Relaxed point defects in BaAu2Zn3 (C2/m)

Each is one defect in a periodic cell, named by the atoms that it adds and removes. Nearby atoms may have rearranged, and its site needn't be the most stable one. Unless it was free, the lattice is the bulk crystal's, which may come from another functional.

One interstitial Cl atom (Au24Ba12ClZn36), relaxed in r2SCAN with the lattice free:
73
Lattice="-15.9349 0 0.3244 11.3867 -6.6942 -7.7362 -22.7735 -0.0001 15.4723" pbc="T T T"
Au 2.959 -6.681 -6.137
Zn 2.276 -4.459 -4.922
Zn 0.76 -6.652 -4.707
Zn -7.217 -4.459 -4.648
Au -8.603 -6.659 -4.513
Zn 4.792 -6.632 -4.174
Au -0.666 -4.459 -4.219
Zn -3.244 -4.459 -3.925
Zn -9.42 -4.459 -3.167
Au 3.994 -4.459 -2.804
Zn 1.24 -4.459 -2.486
Zn 2.715 -2.2 -2.484
Zn -6.886 -6.648 -2.439
Zn -5.295 -4.459 -2.317
Au 0.41 -2.207 -1.3
Au -7.616 -4.459 -1.189
Ba -2.084 -4.459 -0.632
Ba -10.1 -2.198 -0.44
Ba -5.893 -6.689 0.849
Ba -5.893 -2.229 0.849
Ba -13.859 -4.459 1.046
Ba -13.934 -0.096 1.136
Au -8.414 -4.459 1.539
Au -16.386 -6.662 1.794
Au -16.386 -2.255 1.794
Zn -10.728 -4.459 2.692
Zn -9.169 -6.681 2.79
Zn -9.169 -2.237 2.79
Zn -17.075 -4.459 2.993
Zn -18.665 -2.207 2.978
Zn -17.062 -0.001 3.008
Au -11.973 -2.218 3.109
Au -19.945 -4.459 3.297
Zn -6.575 -4.459 3.511
Zn -14.514 -6.675 3.786
Zn -14.514 -2.243 3.786
Zn -12.781 -4.459 4.396
Zn -20.758 -2.174 4.527
Zn -12.836 -0.089 4.488
Au -7.376 -2.216 4.731
Zn -8.771 -4.459 4.976
Au -15.317 -4.459 5.058
Au -15.374 -0.011 5.105
Zn -10.252 -6.686 5.198
Zn -10.252 -2.232 5.198
Zn -16.674 -6.679 5.276
Zn -18.164 -4.459 5.329
Zn -16.674 -2.239 5.276
Zn -8.672 -0.023 5.252
Au -11.027 -4.459 6.386
Au -10.976 -0.016 6.437
Au -18.91 -2.167 6.533
Ba -21.162 -4.459 7.06
Ba -13.518 -6.682 7.175
Ba -13.518 -2.236 7.175
Ba -21.487 -0.025 7.296
Cl -23.77 -4.459 8.144
Ba -17.247 -4.459 8.585
Ba -25.321 -2.127 8.873
Au -19.814 -2.236 9.336
Au -27.747 -4.459 9.511
Zn -28.448 -2.222 10.744
Zn -30.052 -0.017 10.714
Zn -22.013 -2.266 10.766
Au -23.36 -0.006 10.845
Au -31.376 -2.258 10.959
Zn -17.981 -2.285 11.299
Zn -24.223 -2.135 12.224
Zn -32.145 -0.049 12.264
Au -18.763 -0.007 12.468
Au -26.761 -2.212 12.841
Zn -29.659 -2.27 13.033
Au -30.297 -0.056 14.269
